Relaxed structures from a DFT study of benzotriazole adsorbed on 4H-SiC(0001), with one OH on each top Si atom

They can include metastable forms and reference structures, such as a clean host or a free molecule. Learned potentials proposed many of the starting structures, and made any amorphous part.

A slab (C54H29N3O12Si48), relaxed in r2SCAN+rVV10 with the first 36 atoms held:
146
Lattice="10.6518 0 0 -5.3259 9.2248 0 0 0 32" pbc="T T F"
H 0 0 5
H 5.326 0 5
H 2.663 1.538 5
H 7.989 1.538 5
H 0 3.075 5
H 5.326 3.075 5
H -2.663 4.613 5
H 2.663 4.613 5
H 0 6.15 5
H 5.326 6.15 5
H -2.663 7.688 5
H 2.663 7.688 5
C 0 0 6.098
C 5.326 0 6.098
C 2.663 1.537 6.098
C 7.989 1.537 6.098
C 0 3.075 6.098
C 5.326 3.075 6.098
C -2.663 4.612 6.098
C 2.663 4.612 6.098
C 0 6.15 6.098
C 5.326 6.15 6.098
C -2.663 7.687 6.098
C 2.663 7.687 6.098
Si 3.551 0 6.729
Si 8.877 0 6.729
Si 0.888 1.537 6.729
Si 6.213 1.537 6.729
Si -1.775 3.075 6.729
Si 3.551 3.075 6.729
Si 0.888 4.612 6.729
Si 6.213 4.612 6.729
Si -1.775 6.15 6.729
Si 3.551 6.15 6.729
Si -4.438 7.687 6.729
Si 0.888 7.687 6.729
C 3.551 0.001 8.617
C 8.877 0.001 8.616
C 0.887 1.538 8.618
C 6.214 1.536 8.616
C -1.775 3.076 8.618
C 3.551 3.076 8.615
C 0.888 4.612 8.617
C 6.215 4.611 8.617
C -1.775 6.151 8.618
C 3.552 6.151 8.616
C -4.437 7.687 8.617
C 0.888 7.685 8.618
Si 2.663 1.539 9.245
Si 7.989 1.538 9.245
Si -0.001 3.075 9.249
Si 5.326 3.073 9.245
Si -2.661 4.614 9.248
Si 2.664 4.614 9.244
Si 0 6.147 9.249
Si 5.327 6.149 9.245
Si -2.662 7.689 9.247
Si 2.663 7.689 9.245
Si -5.325 9.224 9.245
Si 0 9.222 9.246
C 2.664 1.542 11.127
C 7.989 1.541 11.127
C -0.001 3.074 11.136
C 5.326 3.07 11.126
C -2.661 4.617 11.134
C 2.665 4.617 11.125
C 0 6.144 11.135
C 5.327 6.146 11.128
C -2.662 7.692 11.131
C 2.664 7.692 11.127
C -5.325 9.222 11.128
C 0 9.219 11.129
Si 1.776 0.007 11.764
Si 7.101 0.005 11.763
Si 4.439 1.531 11.761
Si 9.763 1.531 11.762
Si 1.779 3.083 11.761
Si 7.101 3.08 11.76
Si -0.888 4.609 11.78
Si 4.44 4.606 11.761
Si -3.55 6.158 11.764
Si 1.778 6.155 11.763
Si -0.886 7.68 11.77
Si 4.439 7.682 11.761
C 4.444 1.52 13.65
C 1.786 3.095 13.648
C 7.105 3.088 13.647
C 1.784 6.165 13.648
C 1.781 0.019 13.657
C 7.106 0.013 13.656
C 9.767 1.52 13.654
C -0.886 4.597 13.69
C 4.446 4.596 13.652
C -3.546 6.169 13.655
C -0.882 7.669 13.662
C 4.444 7.673 13.651
Si 2.677 1.559 14.264
Si 7.998 1.555 14.257
Si 0.02 3.049 14.256
Si 5.337 3.053 14.26
Si -2.668 4.628 14.273
Si 2.678 4.634 14.266
Si 0.02 6.136 14.289
Si 5.335 6.133 14.256
Si -2.65 7.708 14.268
Si 2.676 7.702 14.262
Si -5.315 9.206 14.261
Si 0.01 9.206 14.268
O 2.793 1.632 15.912
O 8.072 1.644 15.911
O 0.155 2.929 15.898
O 5.431 2.965 15.911
O -2.711 4.704 15.927
O 2.81 4.691 15.911
O 0.243 6.131 15.909
O 5.433 6.062 15.909
O -2.553 7.785 15.917
O 2.807 7.772 15.909
O -5.226 9.146 15.913
O 0.106 9.149 15.917
H 7.152 5.195 16.227
H 7.221 1.935 16.28
H 2.009 2.021 16.332
H -0.537 2.383 16.299
H 4.622 2.595 16.302
H 4.636 5.678 16.312
H 1.972 7.994 16.347
H -3.337 8.177 16.331
H -0.692 8.782 16.327
H 4.64 8.752 16.323
H 2.03 5.044 16.369
H -0.387 5.799 16.579
H -2.184 3.805 17.567
N -1.397 3.748 18.21
N -0.554 4.801 18.191
H 8.545 0.949 18.636
C -0.774 2.664 18.744
N 0.572 4.476 18.735
C 9.516 1.328 18.926
C 0.498 3.153 19.097
C -0.168 0.505 19.472
H 4.932 8.681 19.623
C 1.459 2.309 19.659
C 1.108 0.985 19.833
H 2.437 2.685 19.929
H 1.825 0.292 20.255

A slab (C54H29N3O12Si48), relaxed in r2SCAN+rVV10 with the first 36 atoms held:
146
Lattice="10.6518 0 0 -5.3259 9.2248 0 0 0 32" pbc="T T F"
H 0 0 5
H 5.326 0 5
H 2.663 1.538 5
H 7.989 1.538 5
H 0 3.075 5
H 5.326 3.075 5
H -2.663 4.613 5
H 2.663 4.613 5
H 0 6.15 5
H 5.326 6.15 5
H -2.663 7.688 5
H 2.663 7.688 5
C 0 0 6.098
C 5.326 0 6.098
C 2.663 1.537 6.098
C 7.989 1.537 6.098
C 0 3.075 6.098
C 5.326 3.075 6.098
C -2.663 4.612 6.098
C 2.663 4.612 6.098
C 0 6.15 6.098
C 5.326 6.15 6.098
C -2.663 7.687 6.098
C 2.663 7.687 6.098
Si 3.551 0 6.729
Si 8.877 0 6.729
Si 0.888 1.537 6.729
Si 6.213 1.537 6.729
Si -1.775 3.075 6.729
Si 3.551 3.075 6.729
Si 0.888 4.612 6.729
Si 6.213 4.612 6.729
Si -1.775 6.15 6.729
Si 3.551 6.15 6.729
Si -4.438 7.687 6.729
Si 0.888 7.687 6.729
C 3.55 0.001 8.618
C 8.876 0.001 8.615
C 0.889 1.536 8.617
C 6.213 1.536 8.618
C -1.775 3.076 8.616
C 3.551 3.076 8.618
C 0.888 4.611 8.617
C 6.213 4.61 8.618
C -1.775 6.15 8.616
C 3.55 6.151 8.616
C 0.887 7.687 8.618
C 6.213 7.685 8.616
Si 5.325 0 9.249
Si 2.664 1.539 9.248
Si 7.989 1.539 9.244
Si 0 3.073 9.245
Si 5.325 3.072 9.25
Si -2.663 4.613 9.245
Si 2.664 4.614 9.247
Si 0 6.148 9.245
Si 5.325 6.147 9.246
Si -2.664 7.688 9.245
Si 2.663 7.689 9.245
Si 5.325 9.222 9.244
C 2.664 1.542 11.133
C 7.99 1.542 11.125
C 0 3.071 11.128
C 5.325 3.068 11.135
C -2.663 4.616 11.127
C 2.664 4.617 11.131
C 0 6.146 11.128
C 5.324 6.143 11.13
C -2.664 7.69 11.127
C 2.663 7.691 11.127
C -0.002 9.223 11.135
C 5.325 9.219 11.126
Si 1.774 0.005 11.759
Si 7.104 0.007 11.761
Si 4.437 1.533 11.78
Si 9.764 1.53 11.76
Si 1.775 3.082 11.764
Si 7.102 3.079 11.764
Si -0.888 4.606 11.761
Si 4.439 4.604 11.771
Si -3.552 6.154 11.763
Si 1.775 6.157 11.764
Si -0.89 7.68 11.761
Si 4.438 7.679 11.761
C 1.777 0.012 13.646
C 7.111 0.018 13.648
C 7.108 3.089 13.649
C 4.438 1.521 13.691
C 9.771 1.52 13.651
C 1.778 3.094 13.654
C -0.883 4.597 13.652
C 4.443 4.591 13.666
C -3.548 6.162 13.654
C 1.779 6.168 13.657
C -0.887 7.668 13.652
C 4.442 7.668 13.65
Si 2.655 1.553 14.271
Si 8.003 1.558 14.265
Si 0.007 3.058 14.255
Si 5.345 3.057 14.294
Si -2.651 4.627 14.262
Si 2.673 4.633 14.269
Si 0.009 6.13 14.262
Si 5.335 6.13 14.268
Si -2.657 7.704 14.254
Si 2.676 7.708 14.264
Si 0.018 9.196 14.255
Si 5.335 9.202 14.259
O 2.608 1.636 15.925
O 8.139 1.615 15.911
O 0.106 2.987 15.909
O 5.565 3.045 15.916
O -2.523 4.7 15.909
O 2.767 4.71 15.917
O 0.102 6.073 15.913
O 5.433 6.071 15.917
O -2.587 7.795 15.907
O 2.792 7.782 15.912
O -5.221 9.113 15.91
O 0.154 9.074 15.896
H 1.821 2.133 16.219
H -0.691 2.604 16.312
H 7.295 4.935 16.344
H 1.983 5.105 16.328
H -0.685 5.687 16.331
H 4.635 5.702 16.327
H -3.44 8.087 16.272
H 2.006 8.168 16.331
H -0.54 8.533 16.3
H 4.621 8.746 16.302
H 7.357 1.962 16.37
H 4.952 2.68 16.582
H 3.102 0.747 17.549
N 3.879 0.631 18.197
N 4.793 1.624 18.196
H -2.362 7.116 18.602
N 5.887 1.216 18.747
C -0.907 8.727 18.727
C -1.368 7.421 18.901
C 0.392 9.123 19.096
C -0.469 6.527 19.451
H -0.773 5.497 19.596
C 1.284 8.207 19.66
C 0.836 6.911 19.823
H 2.284 8.508 19.942
H 1.497 6.166 20.246

A slab (C54H29N3O12Si48), relaxed in r2SCAN+rVV10 with the first 36 atoms held:
146
Lattice="10.6518 0 0 -5.3259 9.2248 0 0 0 32" pbc="T T F"
H 0 0 5
H 5.326 0 5
H 2.663 1.538 5
H 7.989 1.538 5
H 0 3.075 5
H 5.326 3.075 5
H -2.663 4.613 5
H 2.663 4.613 5
H 0 6.15 5
H 5.326 6.15 5
H -2.663 7.688 5
H 2.663 7.688 5
C 0 0 6.098
C 5.326 0 6.098
C 2.663 1.537 6.098
C 7.989 1.537 6.098
C 0 3.075 6.098
C 5.326 3.075 6.098
C -2.663 4.612 6.098
C 2.663 4.612 6.098
C 0 6.15 6.098
C 5.326 6.15 6.098
C -2.663 7.687 6.098
C 2.663 7.687 6.098
Si 3.551 0 6.729
Si 8.877 0 6.729
Si 0.888 1.537 6.729
Si 6.213 1.537 6.729
Si -1.775 3.075 6.729
Si 3.551 3.075 6.729
Si 0.888 4.612 6.729
Si 6.213 4.612 6.729
Si -1.775 6.15 6.729
Si 3.551 6.15 6.729
Si -4.438 7.687 6.729
Si 0.888 7.687 6.729
C 3.551 0.001 8.617
C 8.877 0 8.617
C 0.888 1.536 8.617
C 6.214 1.536 8.617
C -1.775 3.076 8.617
C 3.55 3.076 8.617
C 0.888 4.611 8.617
C 6.214 4.611 8.617
C -1.775 6.152 8.617
C 3.551 6.151 8.617
C -4.438 7.686 8.617
C 0.888 7.686 8.617
Si 2.663 1.539 9.247
Si 7.99 1.538 9.245
Si 0 3.072 9.246
Si 5.326 3.073 9.246
Si -2.662 4.614 9.245
Si 2.663 4.614 9.247
Si 0.001 6.149 9.246
Si 5.326 6.148 9.246
Si -2.662 7.689 9.246
Si 2.663 7.689 9.247
Si -5.325 9.223 9.247
Si 0.001 9.223 9.247
C 2.664 1.541 11.13
C 7.99 1.54 11.128
C 0.001 3.069 11.129
C 5.326 3.07 11.128
C -2.662 4.617 11.126
C 2.663 4.617 11.13
C 0.001 6.146 11.129
C 5.326 6.146 11.129
C -2.662 7.692 11.13
C 2.664 7.691 11.132
C 0.001 9.22 11.13
C 5.326 9.22 11.131
Si 1.776 0.006 11.766
Si 7.101 0.006 11.765
Si 4.439 1.531 11.765
Si 9.765 1.531 11.766
Si 1.776 3.08 11.765
Si 7.103 3.081 11.758
Si -0.886 4.606 11.761
Si 4.439 4.607 11.764
Si -3.55 6.157 11.762
Si 1.775 6.156 11.767
Si -0.887 7.681 11.766
Si 4.439 7.68 11.767
C 7.108 3.091 13.643
C -0.88 4.596 13.649
C 1.781 0.017 13.658
C 7.107 0.016 13.658
C 4.444 1.521 13.658
C 9.77 1.52 13.66
C 1.781 3.091 13.656
C 4.444 4.598 13.655
C -3.546 6.168 13.653
C 1.78 6.166 13.66
C -0.881 7.672 13.659
C 4.445 7.669 13.66
Si 2.675 1.557 14.27
Si 7.999 1.559 14.262
Si 0.013 3.058 14.264
Si 5.341 3.059 14.254
Si -2.65 4.631 14.251
Si 2.676 4.63 14.267
Si 0.011 6.129 14.269
Si 5.34 6.128 14.273
Si -2.65 7.706 14.264
Si 2.676 7.705 14.265
Si -5.313 9.205 14.268
Si 0.013 9.208 14.27
O 2.775 1.626 15.916
O 8.062 1.651 15.915
O 0.121 2.998 15.913
O 5.488 3.006 15.895
O -2.532 4.698 15.893
O 2.792 4.695 15.912
O 0.103 6.055 15.919
O 5.467 6.064 15.919
O -2.548 7.784 15.915
O 2.772 7.789 15.916
O -5.22 9.123 15.919
O 0.101 9.125 15.924
H 1.988 2.01 16.333
H 7.283 2.115 16.265
H -0.703 2.724 16.345
H 1.998 5.045 16.343
H 7.343 5.08 16.331
H -0.694 5.676 16.325
H -3.352 8.149 16.318
H 1.96 8.142 16.311
H 4.643 8.721 16.314
H -0.713 8.757 16.306
H 4.69 2.756 16.387
H 4.712 5.665 16.379
H 6.333 1.351 18.617
N 6.345 2.35 18.744
N 5.169 3.027 18.748
H 9.256 2.078 18.779
C 8.784 3.051 18.832
C 7.398 3.206 18.815
N 5.416 4.29 18.829
C -1.127 4.215 18.909
H -0.045 4.151 18.916
C 6.779 4.468 18.876
C -1.734 5.486 18.97
C -3.107 5.634 18.956
H -1.102 6.364 19.022
H -3.582 6.606 18.997

A slab (C54H29N3O12Si48), relaxed in r2SCAN+rVV10 with the first 36 atoms held:
146
Lattice="10.6518 0 0 -5.3259 9.2248 0 0 0 32" pbc="T T F"
H 0 0 5
H 5.326 0 5
H 2.663 1.538 5
H 7.989 1.538 5
H 0 3.075 5
H 5.326 3.075 5
H -2.663 4.613 5
H 2.663 4.613 5
H 0 6.15 5
H 5.326 6.15 5
H -2.663 7.688 5
H 2.663 7.688 5
C 0 0 6.098
C 5.326 0 6.098
C 2.663 1.537 6.098
C 7.989 1.537 6.098
C 0 3.075 6.098
C 5.326 3.075 6.098
C -2.663 4.612 6.098
C 2.663 4.612 6.098
C 0 6.15 6.098
C 5.326 6.15 6.098
C -2.663 7.687 6.098
C 2.663 7.687 6.098
Si 3.551 0 6.729
Si 8.877 0 6.729
Si 0.888 1.537 6.729
Si 6.213 1.537 6.729
Si -1.775 3.075 6.729
Si 3.551 3.075 6.729
Si 0.888 4.612 6.729
Si 6.213 4.612 6.729
Si -1.775 6.15 6.729
Si 3.551 6.15 6.729
Si -4.438 7.687 6.729
Si 0.888 7.687 6.729
C 3.55 0.001 8.617
C 8.876 -0.001 8.617
C 0.887 1.537 8.617
C 6.214 1.537 8.615
C -1.775 3.075 8.618
C 3.551 3.076 8.617
C 0.888 4.611 8.617
C 6.214 4.612 8.617
C -1.775 6.151 8.617
C 3.55 6.15 8.617
C -4.438 7.686 8.615
C 0.887 7.686 8.617
Si 5.327 0 9.245
Si 2.662 1.539 9.246
Si 7.988 1.538 9.245
Si 0 3.074 9.248
Si 5.326 3.074 9.245
Si -2.662 4.613 9.247
Si 2.663 4.613 9.247
Si 0.001 6.148 9.248
Si 5.326 6.148 9.245
Si -2.664 7.688 9.244
Si 2.662 7.687 9.248
Si 5.326 9.223 9.244
C 5.327 0 11.126
C 2.662 1.542 11.13
C 7.988 1.539 11.128
C 0 3.072 11.133
C 5.327 3.073 11.127
C -2.662 4.615 11.13
C 2.663 4.615 11.13
C 0.001 6.147 11.133
C 5.327 6.146 11.127
C -2.665 7.691 11.126
C 2.662 7.687 11.133
C 5.326 9.22 11.126
Si 1.775 0.005 11.762
Si 7.101 0.002 11.765
Si 4.438 1.536 11.761
Si 9.763 1.53 11.759
Si 1.777 3.082 11.77
Si 7.102 3.079 11.763
Si -0.888 4.609 11.77
Si 4.438 4.608 11.764
Si 1.777 6.149 11.774
Si -3.55 6.153 11.763
Si -0.889 7.687 11.756
Si 4.438 7.681 11.763
C 9.768 1.518 13.646
C 4.443 4.602 13.649
C -0.886 7.689 13.64
C 1.779 0.013 13.655
C 7.106 0.008 13.66
C 4.441 1.533 13.652
C 1.78 3.089 13.666
C 7.109 3.086 13.653
C -0.879 4.604 13.669
C -3.543 6.161 13.655
C 1.781 6.153 13.673
C 4.444 7.671 13.653
Si 8.001 1.549 14.259
Si 2.675 1.552 14.265
Si 0.007 3.053 14.253
Si 5.341 3.067 14.261
Si -2.651 4.625 14.277
Si 2.681 4.621 14.297
Si 5.339 6.132 14.261
Si 0.006 6.159 14.258
Si -2.65 7.703 14.251
Si 2.677 7.696 14.271
Si 0.01 9.223 14.26
Si 5.336 9.204 14.261
O 2.792 1.585 15.916
O 8.129 1.62 15.908
O 0.065 2.939 15.905
O 5.469 3.017 15.909
O 2.891 4.638 15.921
O -2.593 4.676 15.928
O 5.446 6.067 15.911
O 0.056 6.217 15.903
O -2.522 7.743 15.905
O 2.823 7.758 15.914
O -5.22 9.134 15.911
O 0.116 9.206 15.908
H 7.322 1.94 16.338
H -0.692 2.434 16.251
H 7.221 4.992 16.304
H 4.634 5.722 16.319
H -0.749 6.585 16.296
H -3.342 8.007 16.348
H 4.634 8.756 16.315
H 1.979 1.872 16.358
H 4.626 2.845 16.352
H 1.996 7.934 16.384
H -0.741 9.2 16.356
H 2.188 4.673 16.613
H -0.587 4.481 17.295
N -0.113 4.573 18.187
N 1.231 4.628 18.191
H 7.888 4.589 19.387
C -0.592 4.678 19.447
N 1.662 4.762 19.403
C -1.875 4.683 19.998
C 0.57 4.799 20.233
C -1.943 4.815 21.37
C 0.478 4.931 21.621
H 7.738 4.825 21.85
C -0.787 4.937 22.17
H 1.369 5.024 22.23
H -0.905 5.037 23.242
